Relaxed surfaces of LiPd2As (Fm-3m)

Miller indices refer to the conventional cell with roughly a = 6.0 Å. A slab's termination, or an adsorbate's site, needn't be the most stable one. Unless it was free, the lattice is the bulk crystal's, which may come from another functional.

A (110) slab (7 As, 7 Li and 14 Pd atoms), relaxed in PBEsol:
28
Lattice="4.2741 0 0 0 6.0445 0 0 0 27.1023" pbc="T T F"
Li 0 3.022 6.813
As 0 0 7.15
Pd 2.137 1.388 7.34
Pd 2.137 4.656 7.34
Pd 0 1.527 9.221
As 2.137 3.022 9.224
Pd 0 4.517 9.221
Li 2.137 0 9.423
As 0 0 11.408
Pd 2.137 1.544 11.428
Li 0 3.022 11.399
Pd 2.137 4.501 11.428
Li 2.137 0 13.551
Pd 0 1.51 13.551
As 2.137 3.022 13.551
Pd 0 4.535 13.551
As 0 0 15.694
Pd 2.137 1.544 15.674
Li 0 3.022 15.703
Pd 2.137 4.501 15.674
Li 2.137 0 17.679
Pd 0 1.527 17.881
As 2.137 3.022 17.878
Pd 0 4.517 17.881
Pd 2.137 1.388 19.762
Pd 2.137 4.656 19.762
As 0 0 19.953
Li 0 3.022 20.289

A (331) slab (16 As, 16 Li and 32 Pd atoms), relaxed in PBEsol with the first 22 atoms held:
64
Lattice="8.5482 0 0 2.137 9.3152 0 0 0 25.3736" pbc="T T F"
Pd 2.137 5.393 10.953
Pd 6.411 5.393 10.953
Li 4.274 3.922 11.3
Li 8.548 3.922 11.3
Pd 2.137 2.451 11.647
Pd 6.411 2.451 11.647
As 4.274 0.981 11.993
As 8.548 0.981 11.993
Pd 4.274 8.825 12.34
Pd 8.548 8.825 12.34
Li 2.137 7.354 12.687
Li 6.411 7.354 12.687
Pd 4.274 5.883 13.033
Pd 8.548 5.883 13.033
As 2.137 4.412 13.38
As 6.411 4.412 13.38
Pd 4.274 2.942 13.727
Pd 8.548 2.942 13.727
Li 2.137 1.471 14.073
Li 6.411 1.471 14.073
Pd 0 0 14.42
Pd 4.274 0 14.42
Li 4.26 3.074 7.166
As 6.394 9.112 7.708
Pd 2.325 1.289 7.767
Pd 6.184 1.314 7.781
As 8.538 0.051 7.888
Li 2.156 6.205 7.858
Li 6.396 6.26 8.136
Pd 4.307 7.895 8.297
Pd 8.486 7.936 8.297
Pd 8.535 2.373 8.722
Pd 4.257 4.919 9.04
As 2.128 3.491 9.107
Pd 8.591 5.098 9.056
As 6.406 3.501 9.153
Pd 4.248 1.998 9.624
Pd 2.111 7.87 9.915
Li 1.722 0.538 10.001
Li 6.798 0.555 10.006
Pd 6.376 8.525 10.208
As 4.326 6.923 10.605
As 8.448 6.954 10.624
As 8.648 7.754 14.75
As 4.222 7.785 14.768
Pd 2.172 6.184 15.165
Li 8.161 4.838 15.367
Li 4.689 4.855 15.373
Pd 6.437 6.839 15.459
Pd 2.163 3.395 15.749
As 8.553 1.891 16.22
Pd 6.368 0.295 16.317
Pd 2.154 0.474 16.333
As 4.283 1.902 16.266
Pd 6.424 3.02 16.651
Pd 4.241 6.813 17.077
Pd 8.61 6.772 17.076
Li 2.152 8.448 17.237
As 6.422 5.342 17.486
Li 6.393 8.503 17.516
Pd 4.086 4.104 17.606
Pd 8.775 4.079 17.592
As 2.154 5.596 17.665
Li 2.151 2.319 18.208

A (210) slab (16 As, 16 Li and 32 Pd atoms), relaxed in PBEsol:
64
Lattice="6.0445 0 0 0 13.5159 0 0 0 25.0927" pbc="T T F"
Li 3.022 3.878 6.817
As 0 3.878 7.09
Li 0 6.852 7.889
Pd 1.594 8.974 8.105
Pd 4.45 8.974 8.105
Pd 1.397 2.105 8.156
Pd 4.648 2.105 8.156
Li 3.022 13.417 8.174
As 3.022 6.95 8.296
As 0 0.064 8.683
Pd 1.557 4.89 8.762
Pd 4.488 4.89 8.762
Pd 1.426 11.547 9.28
Pd 4.619 11.547 9.28
As 3.022 2.829 9.874
As 0 9.435 9.855
Li 0 2.95 10.028
Li 3.022 9.496 10.043
Pd 1.515 7.269 10.369
Pd 4.529 7.269 10.369
Pd 1.571 0.692 10.589
Pd 4.474 0.692 10.589
Li 3.022 5.217 10.992
As 0 5.313 11.078
As 3.022 12.077 11.118
Li 0 12.225 11.26
Pd 1.432 10.131 11.942
Pd 4.613 10.131 11.942
Pd 1.474 3.36 12.119
Pd 4.57 3.36 12.119
Li 0 8.048 12.377
As 3.022 8.111 12.446
As 0 1.35 12.647
Li 3.022 1.413 12.716
Pd 1.548 6.101 12.974
Pd 4.496 6.101 12.974
Pd 1.59 12.846 13.15
Pd 4.454 12.846 13.15
Li 3.022 10.752 13.833
As 3.022 4.148 14.014
As 0 10.9 13.975
Li 0 4.244 14.101
Pd 1.451 8.769 14.503
Pd 4.593 8.769 14.503
Pd 1.507 2.192 14.724
Pd 4.538 2.192 14.724
Li 0 13.481 15.05
Li 3.022 6.512 15.064
As 3.022 0.026 15.238
As 0 6.632 15.219
Pd 1.596 11.43 15.812
Pd 4.448 11.43 15.812
Pd 1.465 4.571 16.331
Pd 4.579 4.571 16.331
As 3.022 9.398 16.41
As 0 2.511 16.797
Pd 1.625 7.356 16.936
Pd 4.419 7.356 16.936
Li 0 9.56 16.919
Pd 1.428 0.487 16.988
Pd 4.617 0.487 16.988
Li 3.022 2.609 17.204
As 3.022 5.583 18.003
Li 0 5.583 18.276
